Relaxed structures from a DFT study of the reaction N-SiH2I* + NH2 → N-SiH2(NH2)* + I (ligand's substitution by a radical; following N-H* + SiH2I2 → N-SiH2I* + HI; the grafted Si is bonded to one NH of the surface) on β-Si3N4(0001) with 6.0 NH2 and 6.0 NH per nm²

They can include metastable forms, forms that only their symmetry keeps from distorting, and reference structures, such as a clean host or a free molecule. Many lattices were held, and may come from another functional. Learned potentials proposed many of the starting structures, and made any amorphous part.

A slab (48 H, 1 I, 70 N and 46 Si atoms, net moment 1 μB), relaxed in r2SCAN+rVV10 with the first 60 atoms held:
165
Lattice="13.1581 0 0 -6.5791 11.3953 0 0 0 27.5" pbc="T T F"
H 10.907 0.976 6
H 6.859 1.361 6
H 1.971 1.461 6
H 4.328 4.775 6
H 0.28 5.159 6
H 8.55 5.26 6
H -2.251 8.573 6
H 6.859 8.958 6
H 1.971 9.058 6
H 4.546 1.866 6.36
H -0.657 2.727 6.36
H 9.268 3.005 6.359
H -2.033 5.664 6.36
H 5.922 6.525 6.36
H 2.69 6.803 6.359
H 4.546 9.463 6.36
H -0.657 10.323 6.36
H -3.89 10.602 6.359
N 8.772 0 7.197
Si 10.487 0.212 7.197
Si 7.731 1.378 7.197
Si 1.52 2.207 7.197
N -0.203 2.392 7.197
N 4.609 2.426 7.197
N 8.752 2.779 7.197
N 2.193 3.798 7.197
Si 3.908 4.011 7.197
Si 1.152 5.177 7.197
Si 8.099 6.006 7.197
N -1.97 6.225 7.197
N 6.376 6.19 7.197
N 2.173 6.577 7.197
N -4.386 7.597 7.197
Si -2.672 7.809 7.197
Si 7.731 8.975 7.197
Si 1.52 9.804 7.197
N -0.203 9.989 7.197
N 4.609 10.023 7.197
N -4.406 10.375 7.197
N 4.386 0 8.649
N 10.985 1.02 8.649
N 1.97 1.372 8.649
N 6.782 1.406 8.649
Si 5.059 1.591 8.649
Si -1.152 2.42 8.649
Si 9.251 3.586 8.649
N -2.193 3.798 8.649
N 4.406 4.818 8.649
N 0.203 5.205 8.649
N 8.549 5.171 8.649
Si -1.52 5.39 8.649
Si 5.427 6.218 8.649
Si 2.672 7.384 8.649
N 4.386 7.597 8.649
N -2.173 8.617 8.649
N 1.97 8.969 8.649
N 6.782 9.003 8.649
Si 5.059 9.188 8.649
Si -1.152 10.017 8.649
Si -3.908 11.183 8.649
Si 10.492 0.201 10.102
Si 7.738 1.39 10.103
Si 1.505 2.207 10.102
N -0.22 2.391 10.095
N 4.619 2.413 10.095
N 8.76 2.791 10.093
N 2.192 3.798 10.131
Si 3.914 3.998 10.101
Si 1.158 5.188 10.101
Si 8.086 6.007 10.102
N -1.962 6.212 10.094
N 6.361 6.191 10.094
N 2.182 6.59 10.093
N -4.386 7.598 10.13
Si -2.665 7.798 10.102
Si 7.739 8.987 10.101
Si 1.504 9.804 10.101
N -0.22 9.988 10.095
N 4.616 10.01 10.095
N -4.4 10.39 10.094
N 2.192 11.393 10.136
N 4.385 0.001 11.645
N 10.989 1.002 11.556
N 1.95 1.376 11.555
N 6.798 1.419 11.558
Si 5.079 1.586 11.557
Si -1.164 2.409 11.556
Si 9.245 3.601 11.556
N -2.194 3.799 11.646
N 4.41 4.803 11.554
N 0.214 5.222 11.556
N 8.531 5.174 11.555
Si -1.507 5.387 11.556
Si 5.419 6.206 11.555
Si 2.672 7.399 11.55
N 4.389 7.599 11.649
N -2.169 8.6 11.556
N 1.948 8.97 11.558
N 6.795 9.017 11.555
Si 5.078 9.186 11.554
Si -1.166 10.007 11.555
Si -3.913 11.199 11.556
N -0.155 2.425 12.935
N 4.563 2.453 12.935
N 8.753 2.724 12.935
N 6.423 6.219 12.937
N -2.019 6.253 12.937
N 2.194 6.509 12.937
N -0.16 10.025 12.936
N 4.564 10.056 12.934
N -4.407 10.324 12.938
Si 10.476 0.235 13.025
Si 7.718 1.368 13.03
Si 1.538 2.207 13.019
Si 3.899 4.021 13.015
Si 1.142 5.154 13.016
Si 8.118 6.007 13.018
Si -2.682 7.827 13.022
Si 7.724 8.961 13.018
Si 1.529 9.82 13.011
N 8.772 0 13.201
N 2.194 3.797 13.179
N 8.77 7.597 13.179
H 4.151 1.819 13.622
H 9.506 2.687 13.624
H -0.496 3.102 13.619
H -2.436 5.62 13.621
H 2.989 6.391 13.573
H 6.083 6.899 13.618
H 4.215 9.415 13.641
H -3.645 10.271 13.618
H -0.506 10.697 13.623
H 1.812 7.89 14.198
N 10.92 1.15 14.416
N 6.718 1.304 14.422
N 2.102 1.378 14.424
N 4.333 4.939 14.414
N 0.145 5.103 14.423
N 8.678 5.174 14.423
N -2.251 8.732 14.424
N 1.993 8.884 14.395
N 6.724 8.892 14.43
H 5.313 5.147 14.549
H -0.527 5.849 14.546
H 1.802 0.422 14.559
H 11.898 1.362 14.55
H 6.042 2.035 14.586
H 8.364 4.224 14.565
H -1.278 8.954 14.584
H 6.105 9.672 14.608
H 7.118 0.944 15.277
H 10.474 0.86 15.277
H 2.049 1.911 15.282
H 3.897 4.632 15.274
H 0.641 4.908 15.283
H 8.637 5.711 15.279
H -2.699 8.438 15.282
H 7.23 8.635 15.268
Si 2.303 9.238 16.014
H 3.269 10.346 16.166
H 2.719 8.012 16.719
I 0.282 10.047 17.263
N 3.535 9.928 19.021
H 4.275 10.596 19.272
H 2.693 10.334 19.449

A slab (48 H, 1 I, 70 N and 46 Si atoms, net moment 1 μB), relaxed in r2SCAN+rVV10 with the first 60 atoms held:
165
Lattice="13.1581 0 0 -6.5791 11.3953 0 0 0 27.5" pbc="T T F"
H 10.907 0.976 6
H 6.859 1.361 6
H 1.971 1.461 6
H 4.328 4.775 6
H 0.28 5.159 6
H 8.55 5.26 6
H -2.251 8.573 6
H 6.859 8.958 6
H 1.971 9.058 6
H 4.546 1.866 6.36
H -0.657 2.727 6.36
H 9.268 3.005 6.359
H -2.033 5.664 6.36
H 5.922 6.525 6.36
H 2.69 6.803 6.359
H 4.546 9.463 6.36
H -0.657 10.323 6.36
H -3.89 10.602 6.359
N 8.772 0 7.197
Si 10.487 0.212 7.197
Si 7.731 1.378 7.197
Si 1.52 2.207 7.197
N -0.203 2.392 7.197
N 4.609 2.426 7.197
N 8.752 2.779 7.197
N 2.193 3.798 7.197
Si 3.908 4.011 7.197
Si 1.152 5.177 7.197
Si 8.099 6.006 7.197
N -1.97 6.225 7.197
N 6.376 6.19 7.197
N 2.173 6.577 7.197
N -4.386 7.597 7.197
Si -2.672 7.809 7.197
Si 7.731 8.975 7.197
Si 1.52 9.804 7.197
N -0.203 9.989 7.197
N 4.609 10.023 7.197
N -4.406 10.375 7.197
N 4.386 0 8.649
N 10.985 1.02 8.649
N 1.97 1.372 8.649
N 6.782 1.406 8.649
Si 5.059 1.591 8.649
Si -1.152 2.42 8.649
Si 9.251 3.586 8.649
N -2.193 3.798 8.649
N 4.406 4.818 8.649
N 0.203 5.205 8.649
N 8.549 5.171 8.649
Si -1.52 5.39 8.649
Si 5.427 6.218 8.649
Si 2.672 7.384 8.649
N 4.386 7.597 8.649
N -2.173 8.617 8.649
N 1.97 8.969 8.649
N 6.782 9.003 8.649
Si 5.059 9.188 8.649
Si -1.152 10.017 8.649
Si -3.908 11.183 8.649
Si 10.49 0.202 10.101
Si 7.737 1.391 10.104
Si 1.504 2.208 10.102
N -0.22 2.391 10.094
N 4.619 2.415 10.094
N 8.761 2.791 10.091
N 2.191 3.8 10.131
Si 3.913 3.998 10.101
Si 1.158 5.19 10.102
Si 8.085 6.007 10.101
N -1.963 6.212 10.093
N 6.359 6.192 10.094
N 2.18 6.594 10.096
N -4.387 7.597 10.128
Si -2.666 7.797 10.101
Si 7.739 8.987 10.1
Si 1.503 9.803 10.105
N -0.221 9.988 10.095
N 4.614 10.011 10.093
N -4.401 10.39 10.093
N 2.192 11.393 10.137
N 4.381 0.003 11.641
N 10.986 1.003 11.555
N 1.948 1.377 11.555
N 6.798 1.42 11.557
Si 5.079 1.587 11.556
Si -1.164 2.409 11.556
Si 9.246 3.601 11.552
N -2.193 3.799 11.643
N 4.406 4.806 11.552
N 0.214 5.224 11.555
N 8.529 5.174 11.552
Si -1.508 5.386 11.554
Si 5.415 6.208 11.554
Si 2.667 7.404 11.556
N -2.171 8.599 11.554
N 1.942 8.974 11.57
N 6.793 9.015 11.552
Si 5.076 9.187 11.551
Si -1.172 10.008 11.553
Si -3.916 11.2 11.556
N 4.385 7.601 11.652
N -0.156 2.425 12.934
N 4.559 2.456 12.931
N 8.757 2.723 12.928
N 6.419 6.217 12.936
N -2.022 6.25 12.934
N 2.187 6.513 12.941
N -0.171 10.034 12.934
N 4.563 10.063 12.929
N -4.41 10.322 12.936
Si 10.472 0.24 13.023
Si 7.718 1.372 13.033
Si 1.537 2.208 13.021
Si 3.896 4.024 13.013
Si 1.14 5.155 13.017
Si 8.115 6.004 13.017
Si -2.686 7.824 13.02
Si 7.722 8.958 13.015
Si 1.515 9.823 13.028
N 8.769 -0.001 13.211
N 2.192 3.8 13.179
N 8.766 7.594 13.175
H 4.15 1.822 13.618
H 9.503 2.696 13.623
H -0.498 3.101 13.619
H -2.44 5.617 13.618
H 2.977 6.404 13.584
H 6.079 6.894 13.62
H 4.244 9.419 13.645
H -3.647 10.267 13.613
H -0.529 10.692 13.627
H 1.731 7.898 14.213
N 10.92 1.158 14.41
N 6.729 1.333 14.424
N 2.106 1.381 14.422
N 4.331 4.941 14.414
N 0.139 5.104 14.422
N 8.675 5.17 14.421
N -2.262 8.728 14.417
N 1.917 8.886 14.431
N 6.713 8.894 14.423
H 11.9 1.364 14.548
H 5.314 5.139 14.547
H -0.535 5.847 14.543
H 1.822 0.422 14.568
H 6.026 2.035 14.592
H 8.352 4.224 14.568
H -1.301 8.983 14.592
H 6.11 9.691 14.583
H 7.045 0.883 15.269
H 10.466 0.883 15.269
H 2.095 1.912 15.282
H 3.902 4.618 15.272
H 0.63 4.9 15.283
H 8.644 5.711 15.275
H -2.735 8.488 15.277
H 7.219 8.654 15.267
Si 2.618 9.119 15.946
H 3.675 10.158 15.912
H 3.15 7.809 16.398
N 1.584 9.672 17.273
I -1.031 10.673 17.31
H 1.876 10.493 17.788
H 1.232 8.982 17.925

A slab (48 H, 70 N and 46 Si atoms), relaxed in r2SCAN+rVV10 with the first 60 atoms held:
164
Lattice="13.1581 0 0 -6.5791 11.3953 0 0 0 27.5" pbc="T T F"
H 10.907 0.976 6
H 6.859 1.361 6
H 1.971 1.461 6
H 4.328 4.775 6
H 0.28 5.159 6
H 8.55 5.26 6
H -2.251 8.573 6
H 6.859 8.958 6
H 1.971 9.058 6
H 4.546 1.866 6.36
H -0.657 2.727 6.36
H 9.268 3.005 6.359
H -2.033 5.664 6.36
H 5.922 6.525 6.36
H 2.69 6.803 6.359
H 4.546 9.463 6.36
H -0.657 10.323 6.36
H -3.89 10.602 6.359
N 8.772 0 7.197
Si 10.487 0.212 7.197
Si 7.731 1.378 7.197
Si 1.52 2.207 7.197
N -0.203 2.392 7.197
N 4.609 2.426 7.197
N 8.752 2.779 7.197
N 2.193 3.798 7.197
Si 3.908 4.011 7.197
Si 1.152 5.177 7.197
Si 8.099 6.006 7.197
N -1.97 6.225 7.197
N 6.376 6.19 7.197
N 2.173 6.577 7.197
N -4.386 7.597 7.197
Si -2.672 7.809 7.197
Si 7.731 8.975 7.197
Si 1.52 9.804 7.197
N -0.203 9.989 7.197
N 4.609 10.023 7.197
N -4.406 10.375 7.197
N 4.386 0 8.649
N 10.985 1.02 8.649
N 1.97 1.372 8.649
N 6.782 1.406 8.649
Si 5.059 1.591 8.649
Si -1.152 2.42 8.649
Si 9.251 3.586 8.649
N -2.193 3.798 8.649
N 4.406 4.818 8.649
N 0.203 5.205 8.649
N 8.549 5.171 8.649
Si -1.52 5.39 8.649
Si 5.427 6.218 8.649
Si 2.672 7.384 8.649
N 4.386 7.597 8.649
N -2.173 8.617 8.649
N 1.97 8.969 8.649
N 6.782 9.003 8.649
Si 5.059 9.188 8.649
Si -1.152 10.017 8.649
Si -3.908 11.183 8.649
Si 10.492 0.202 10.103
Si 7.738 1.39 10.103
Si 1.505 2.208 10.102
N -0.219 2.392 10.094
N 4.619 2.413 10.096
N 8.76 2.792 10.095
N 2.193 3.798 10.132
Si 3.914 3.998 10.101
Si 1.159 5.189 10.101
Si 8.086 6.005 10.103
N -1.962 6.212 10.094
N 6.361 6.19 10.094
N 2.182 6.589 10.093
N -4.386 7.596 10.133
Si -2.665 7.798 10.102
Si 7.739 8.987 10.101
Si 1.505 9.803 10.103
N -0.219 9.989 10.093
N 4.617 10.01 10.094
N -4.4 10.389 10.094
N 2.193 11.394 10.134
N 4.385 0.003 11.644
N 10.99 1.004 11.555
N 1.95 1.376 11.555
N 6.798 1.42 11.559
Si 5.08 1.588 11.558
Si -1.164 2.41 11.555
Si 9.245 3.599 11.559
N -2.194 3.799 11.646
N 4.413 4.801 11.555
N 0.215 5.221 11.555
N 8.529 5.173 11.558
Si -1.506 5.386 11.555
Si 5.418 6.206 11.555
Si 2.669 7.399 11.552
N 4.387 7.596 11.647
N -2.169 8.602 11.555
N 1.947 8.968 11.558
N 6.794 9.015 11.555
Si 5.074 9.184 11.552
Si -1.165 10.009 11.553
Si -3.911 11.2 11.554
N -0.155 2.431 12.933
N 4.567 2.453 12.94
N 8.758 2.72 12.941
N 6.423 6.222 12.937
N -2.021 6.252 12.936
N 2.191 6.508 12.934
N -0.159 10.029 12.931
N 4.562 10.052 12.929
N -4.402 10.322 12.936
Si 10.48 0.232 13.023
Si 7.724 1.36 13.027
Si 1.537 2.208 13.018
Si 3.9 4.021 13.016
Si 1.144 5.154 13.015
Si 8.117 6.008 13.02
Si -2.682 7.826 13.018
Si 7.724 8.962 13.014
Si 1.532 9.813 13.02
N 2.196 3.796 13.18
N -4.388 7.599 13.185
N 2.197 11.391 13.189
H 4.154 1.819 13.625
H 9.513 2.668 13.627
H -0.492 3.112 13.615
H -2.44 5.619 13.618
H 2.975 6.412 13.583
H 6.077 6.893 13.624
H -3.641 10.271 13.615
H -0.499 10.706 13.616
H 4.216 9.426 13.65
H 1.77 7.917 14.269
N 10.929 1.132 14.426
N 6.725 1.283 14.429
N 2.099 1.376 14.424
N 4.336 4.938 14.419
N 0.143 5.098 14.42
N 8.679 5.175 14.424
N -2.238 8.73 14.422
N 1.969 8.907 14.422
N 6.722 8.924 14.435
H 11.913 1.362 14.489
H -0.528 5.846 14.54
H -1.257 8.939 14.549
H 1.793 0.42 14.551
H 6.067 2.032 14.591
H 8.387 4.216 14.555
H 5.321 5.126 14.557
H 6.119 9.73 14.557
H 10.629 0.652 15.269
H 7.202 1.003 15.276
H 2.023 1.907 15.281
H 3.898 4.621 15.275
H 0.64 4.909 15.281
H 8.628 5.704 15.284
H -2.657 8.398 15.282
H 7.267 8.76 15.275
H 4.588 8.974 16.042
Si 2.247 9.345 16.042
N 3.921 9.69 16.308
H 1.543 10.586 16.469
H 1.738 8.216 16.876
H 4.189 10.088 17.199

A slab (48 H, 70 N and 46 Si atoms), relaxed in r2SCAN+rVV10 with the first 60 atoms held:
164
Lattice="13.1581 0 0 -6.5791 11.3953 0 0 0 27.5" pbc="T T F"
H 10.907 0.976 6
H 6.859 1.361 6
H 1.971 1.461 6
H 4.328 4.775 6
H 0.28 5.159 6
H 8.55 5.26 6
H -2.251 8.573 6
H 6.859 8.958 6
H 1.971 9.058 6
H 4.546 1.866 6.36
H -0.657 2.727 6.36
H 9.268 3.005 6.359
H -2.033 5.664 6.36
H 5.922 6.525 6.36
H 2.69 6.803 6.359
H 4.546 9.463 6.36
H -0.657 10.323 6.36
H -3.89 10.602 6.359
N 8.772 0 7.197
Si 10.487 0.212 7.197
Si 7.731 1.378 7.197
Si 1.52 2.207 7.197
N -0.203 2.392 7.197
N 4.609 2.426 7.197
N 8.752 2.779 7.197
N 2.193 3.798 7.197
Si 3.908 4.011 7.197
Si 1.152 5.177 7.197
Si 8.099 6.006 7.197
N -1.97 6.225 7.197
N 6.376 6.19 7.197
N 2.173 6.577 7.197
N -4.386 7.597 7.197
Si -2.672 7.809 7.197
Si 7.731 8.975 7.197
Si 1.52 9.804 7.197
N -0.203 9.989 7.197
N 4.609 10.023 7.197
N -4.406 10.375 7.197
N 4.386 0 8.649
N 10.985 1.02 8.649
N 1.97 1.372 8.649
N 6.782 1.406 8.649
Si 5.059 1.591 8.649
Si -1.152 2.42 8.649
Si 9.251 3.586 8.649
N -2.193 3.798 8.649
N 4.406 4.818 8.649
N 0.203 5.205 8.649
N 8.549 5.171 8.649
Si -1.52 5.39 8.649
Si 5.427 6.218 8.649
Si 2.672 7.384 8.649
N 4.386 7.597 8.649
N -2.173 8.617 8.649
N 1.97 8.969 8.649
N 6.782 9.003 8.649
Si 5.059 9.188 8.649
Si -1.152 10.017 8.649
Si -3.908 11.183 8.649
Si 10.493 0.2 10.104
Si 7.738 1.387 10.102
Si 1.504 2.207 10.102
N -0.221 2.391 10.096
N 4.618 2.413 10.095
N 8.76 2.789 10.092
N 2.192 3.798 10.131
Si 3.914 3.997 10.101
Si 1.16 5.19 10.101
Si 8.086 6.01 10.098
N -1.961 6.212 10.094
N 6.361 6.189 10.093
N 2.182 6.591 10.095
N -4.385 7.599 10.128
Si -2.665 7.798 10.101
Si 7.739 8.988 10.102
Si 1.505 9.802 10.105
N -0.219 9.99 10.093
N 4.619 10.01 10.096
N -4.4 10.39 10.094
N 2.194 11.393 10.135
Si 9.245 3.605 11.546
N 8.537 5.179 11.55
N 4.382 0.002 11.643
N 10.987 1.001 11.56
N 1.946 1.375 11.557
N 6.797 1.418 11.556
Si 5.077 1.586 11.556
Si -1.166 2.406 11.559
N 4.412 4.799 11.554
N 0.217 5.222 11.556
Si -1.504 5.387 11.555
Si 5.418 6.204 11.554
Si 2.672 7.402 11.555
N 4.39 7.596 11.647
N -2.166 8.601 11.554
N 1.947 8.97 11.563
N 6.798 9.013 11.557
Si 5.08 9.183 11.555
Si -1.166 10.009 11.552
Si -3.915 11.198 11.557
N -2.194 3.799 11.651
N -0.16 2.434 12.943
N 4.566 2.45 12.938
N 8.734 2.732 12.924
N 6.425 6.212 12.935
N -2.015 6.253 12.936
N 2.196 6.512 12.94
N -0.161 10.032 12.928
N 4.572 10.055 12.932
N -4.408 10.323 12.939
Si 10.474 0.222 13.029
Si 7.715 1.361 13.026
Si 1.537 2.207 13.02
Si 3.9 4.02 13.016
Si 1.149 5.159 13.014
Si 8.12 6.01 13.011
Si -2.677 7.828 13.019
Si 7.723 8.96 13.025
Si 1.528 9.808 13.03
N 8.77 0.002 13.192
N 2.195 3.796 13.178
N -4.381 7.596 13.178
H 4.152 1.817 13.624
H -0.469 3.157 13.596
H -2.423 5.619 13.624
H 2.987 6.404 13.582
H 6.094 6.906 13.609
H -3.652 10.283 13.625
H -0.515 10.69 13.622
H 9.427 2.822 13.659
H 4.268 9.431 13.676
H 1.89 7.934 14.315
N 6.738 1.307 14.436
N 2.097 1.374 14.425
N 4.333 4.935 14.416
N 0.143 5.095 14.42
N 8.666 5.169 14.428
N -2.231 8.728 14.423
N 1.98 8.941 14.442
N 6.736 8.853 14.43
N 10.986 0.969 14.498
H 11.883 1.439 14.483
H 5.309 5.162 14.546
H -0.511 5.857 14.544
H 1.776 0.423 14.555
H 6.058 2.029 14.617
H 8.245 4.266 14.604
H -1.249 8.923 14.565
H 6.033 9.54 14.658
H 10.313 1.466 15.064
H 7.144 0.909 15.271
H 2.021 1.907 15.281
H 3.901 4.627 15.278
H 0.652 4.913 15.276
H 8.639 5.74 15.263
H -2.676 8.425 15.279
H 7.196 8.51 15.262
H 4.343 10.732 15.865
Si 2.329 9.496 16.02
N 3.992 9.863 16.267
H 1.456 10.676 16.298
H 1.997 8.427 16.998
H 4.377 9.705 17.188

A slab (48 H, 70 N and 46 Si atoms), relaxed in r2SCAN+rVV10 with the first 60 atoms held:
164
Lattice="13.1581 0 0 -6.5791 11.3953 0 0 0 27.5" pbc="T T F"
H 10.907 0.976 6
H 6.859 1.361 6
H 1.971 1.461 6
H 4.328 4.775 6
H 0.28 5.159 6
H 8.55 5.26 6
H -2.251 8.573 6
H 6.859 8.958 6
H 1.971 9.058 6
H 4.546 1.866 6.36
H -0.657 2.727 6.36
H 9.268 3.005 6.359
H -2.033 5.664 6.36
H 5.922 6.525 6.36
H 2.69 6.803 6.359
H 4.546 9.463 6.36
H -0.657 10.323 6.36
H -3.89 10.602 6.359
N 8.772 0 7.197
Si 10.487 0.212 7.197
Si 7.731 1.378 7.197
Si 1.52 2.207 7.197
N -0.203 2.392 7.197
N 4.609 2.426 7.197
N 8.752 2.779 7.197
N 2.193 3.798 7.197
Si 3.908 4.011 7.197
Si 1.152 5.177 7.197
Si 8.099 6.006 7.197
N -1.97 6.225 7.197
N 6.376 6.19 7.197
N 2.173 6.577 7.197
N -4.386 7.597 7.197
Si -2.672 7.809 7.197
Si 7.731 8.975 7.197
Si 1.52 9.804 7.197
N -0.203 9.989 7.197
N 4.609 10.023 7.197
N -4.406 10.375 7.197
N 4.386 0 8.649
N 10.985 1.02 8.649
N 1.97 1.372 8.649
N 6.782 1.406 8.649
Si 5.059 1.591 8.649
Si -1.152 2.42 8.649
Si 9.251 3.586 8.649
N -2.193 3.798 8.649
N 4.406 4.818 8.649
N 0.203 5.205 8.649
N 8.549 5.171 8.649
Si -1.52 5.39 8.649
Si 5.427 6.218 8.649
Si 2.672 7.384 8.649
N 4.386 7.597 8.649
N -2.173 8.617 8.649
N 1.97 8.969 8.649
N 6.782 9.003 8.649
Si 5.059 9.188 8.649
Si -1.152 10.017 8.649
Si -3.908 11.183 8.649
Si 10.494 0.201 10.105
Si 7.738 1.387 10.102
Si 1.504 2.207 10.102
N -0.222 2.391 10.097
N 4.619 2.414 10.095
N 8.76 2.79 10.093
N 2.193 3.798 10.131
Si 3.914 3.997 10.101
Si 1.16 5.189 10.101
Si 8.086 6.008 10.1
N -1.962 6.211 10.094
N 6.361 6.19 10.094
N 2.182 6.591 10.095
N -4.385 7.597 10.13
Si -2.664 7.798 10.102
Si 7.739 8.987 10.1
Si 1.506 9.803 10.105
N -0.218 9.99 10.092
N 4.619 10.01 10.095
N -4.4 10.39 10.093
N 2.194 11.393 10.134
Si 9.245 3.603 11.549
N 4.384 0.004 11.64
N 10.989 0.999 11.563
N 1.946 1.374 11.557
N 6.798 1.42 11.557
Si 5.079 1.588 11.557
Si -1.165 2.405 11.56
N 4.413 4.8 11.556
N 0.216 5.219 11.555
N 8.533 5.177 11.553
Si -1.504 5.385 11.555
Si 5.417 6.205 11.555
Si 2.669 7.402 11.555
N 4.388 7.596 11.647
N -2.166 8.6 11.554
N 1.947 8.971 11.563
N 6.798 9.012 11.555
Si 5.078 9.182 11.552
Si -1.165 10.01 11.55
Si -3.911 11.2 11.553
N 10.963 3.797 11.651
N -0.16 2.431 12.944
N 4.567 2.452 12.939
N 8.741 2.726 12.928
N 6.425 6.221 12.936
N -2.016 6.251 12.936
N 2.19 6.511 12.936
N -0.162 10.033 12.925
N 4.571 10.052 12.929
N -4.398 10.32 12.934
Si 10.475 0.221 13.033
Si 7.719 1.357 13.027
Si 1.537 2.206 13.021
Si 3.899 4.021 13.017
Si 1.148 5.156 13.014
Si 8.119 6.009 13.016
Si -2.675 7.826 13.019
Si 7.731 8.959 13.014
Si 1.527 9.806 13.031
N 2.195 3.795 13.179
N -4.38 7.596 13.182
N 2.193 11.393 13.191
H 4.153 1.818 13.624
H 9.459 2.777 13.645
H -0.469 3.154 13.598
H -2.428 5.618 13.622
H 2.968 6.425 13.594
H 6.084 6.897 13.62
H -3.638 10.273 13.616
H -0.513 10.693 13.619
H 4.256 9.426 13.667
H 1.783 7.937 14.341
N 6.736 1.297 14.434
N 2.102 1.371 14.422
N 4.336 4.933 14.42
N 0.142 5.091 14.42
N 8.668 5.169 14.428
N -2.229 8.726 14.423
N 1.953 8.935 14.449
N 6.734 8.905 14.43
H 1.791 0.417 14.546
N 10.978 0.978 14.494
H 11.86 1.47 14.516
H -0.516 5.849 14.545
H 6.062 2.025 14.613
H 8.28 4.249 14.588
H 5.317 5.138 14.551
H -1.247 8.928 14.558
H 6.114 9.694 14.563
H 10.297 1.358 15.135
H 7.16 0.927 15.274
H 2.021 1.898 15.283
H 3.907 4.611 15.279
H 0.647 4.903 15.277
H 8.626 5.727 15.271
H -2.659 8.407 15.282
H 7.262 8.721 15.275
H 4.429 10.621 15.917
Si 2.375 9.469 16.026
H 4.681 9.03 16.349
H 1.66 10.737 16.33
N 4.025 9.799 16.36
H 1.951 8.391 16.954

A slab (48 H, 70 N and 46 Si atoms), relaxed in r2SCAN+rVV10 with the first 60 atoms held:
164
Lattice="13.1581 0 0 -6.5791 11.3953 0 0 0 27.5" pbc="T T F"
H 10.907 0.976 6
H 6.859 1.361 6
H 1.971 1.461 6
H 4.328 4.775 6
H 0.28 5.159 6
H 8.55 5.26 6
H -2.251 8.573 6
H 6.859 8.958 6
H 1.971 9.058 6
H 4.546 1.866 6.36
H -0.657 2.727 6.36
H 9.268 3.005 6.359
H -2.033 5.664 6.36
H 5.922 6.525 6.36
H 2.69 6.803 6.359
H 4.546 9.463 6.36
H -0.657 10.323 6.36
H -3.89 10.602 6.359
N 8.772 0 7.197
Si 10.487 0.212 7.197
Si 7.731 1.378 7.197
Si 1.52 2.207 7.197
N -0.203 2.392 7.197
N 4.609 2.426 7.197
N 8.752 2.779 7.197
N 2.193 3.798 7.197
Si 3.908 4.011 7.197
Si 1.152 5.177 7.197
Si 8.099 6.006 7.197
N -1.97 6.225 7.197
N 6.376 6.19 7.197
N 2.173 6.577 7.197
N -4.386 7.597 7.197
Si -2.672 7.809 7.197
Si 7.731 8.975 7.197
Si 1.52 9.804 7.197
N -0.203 9.989 7.197
N 4.609 10.023 7.197
N -4.406 10.375 7.197
N 4.386 0 8.649
N 10.985 1.02 8.649
N 1.97 1.372 8.649
N 6.782 1.406 8.649
Si 5.059 1.591 8.649
Si -1.152 2.42 8.649
Si 9.251 3.586 8.649
N -2.193 3.798 8.649
N 4.406 4.818 8.649
N 0.203 5.205 8.649
N 8.549 5.171 8.649
Si -1.52 5.39 8.649
Si 5.427 6.218 8.649
Si 2.672 7.384 8.649
N 4.386 7.597 8.649
N -2.173 8.617 8.649
N 1.97 8.969 8.649
N 6.782 9.003 8.649
Si 5.059 9.188 8.649
Si -1.152 10.017 8.649
Si -3.908 11.183 8.649
Si 10.492 0.201 10.102
Si 7.738 1.39 10.103
Si 1.505 2.208 10.102
N -0.22 2.392 10.095
N 4.618 2.413 10.095
N 8.76 2.791 10.094
N 2.192 3.799 10.133
Si 3.914 3.998 10.101
Si 1.158 5.189 10.102
Si 8.086 6.006 10.102
N -1.962 6.212 10.094
N 6.361 6.191 10.094
N 2.182 6.59 10.094
N -4.386 7.597 10.132
Si -2.665 7.797 10.101
Si 7.738 8.988 10.102
Si 1.505 9.803 10.103
N -0.219 9.988 10.093
N 4.617 10.01 10.095
N -4.399 10.39 10.095
N 2.193 11.393 10.132
N 4.384 0.003 11.644
N 10.989 1.002 11.555
N 1.951 1.377 11.556
N 6.798 1.418 11.555
Si 5.08 1.588 11.557
Si -1.164 2.408 11.557
Si 9.243 3.599 11.557
N 10.963 3.797 11.647
N 4.411 4.802 11.554
N 0.214 5.223 11.557
N 8.531 5.175 11.555
Si -1.507 5.384 11.555
Si 5.418 6.206 11.555
Si 2.67 7.399 11.553
N 4.388 7.598 11.649
N -2.168 8.601 11.555
N 1.945 8.968 11.561
N 6.796 9.018 11.556
Si 5.077 9.186 11.554
Si -1.167 10.009 11.552
Si -3.912 11.2 11.555
N -0.155 2.424 12.936
N 4.569 2.455 12.936
N 8.747 2.726 12.938
N -2.022 6.249 12.936
N 6.422 6.221 12.937
N 2.194 6.511 12.939
N -0.165 10.029 12.932
N 4.562 10.054 12.935
N -4.403 10.322 12.938
Si 10.473 0.233 13.021
Si 7.716 1.365 13.029
Si 1.538 2.208 13.019
Si 3.901 4.022 13.016
Si 1.145 5.156 13.017
Si 8.116 6.007 13.018
Si -2.684 7.824 13.016
Si 7.724 8.962 13.019
Si 1.526 9.816 13.018
N 2.196 3.798 13.18
N -4.387 7.598 13.183
N 2.192 11.393 13.183
H 4.173 1.822 13.631
H 9.502 2.681 13.625
H -0.498 3.098 13.622
H -2.448 5.616 13.615
H 2.986 6.4 13.579
H 6.082 6.901 13.618
H 4.204 9.416 13.641
H -3.647 10.279 13.622
H -0.502 10.721 13.605
H 1.842 7.918 14.274
N 10.912 1.145 14.418
N 6.732 1.277 14.43
N 2.099 1.377 14.426
N 4.333 4.94 14.416
N 0.144 5.103 14.423
N 8.677 5.175 14.425
N -2.227 8.722 14.423
N 1.969 8.921 14.428
N 6.721 8.897 14.427
H -0.535 5.846 14.531
H -1.238 8.919 14.52
H 1.786 0.424 14.558
H 11.892 1.351 14.554
H 6.081 2.016 14.647
H 8.369 4.22 14.558
H 5.313 5.143 14.555
H 6.084 9.668 14.579
H 7.143 0.833 15.245
H 10.471 0.832 15.273
H 2.026 1.912 15.282
H 3.89 4.634 15.273
H 0.645 4.934 15.286
H 8.615 5.709 15.282
H -2.622 8.365 15.284
H 7.218 8.662 15.277
Si 2.306 9.394 16.022
H 3.588 10.136 16.186
H 0.156 10.21 16.645
N 1.124 10.503 16.634
H 2.425 8.133 16.809
H 1.342 10.98 17.499
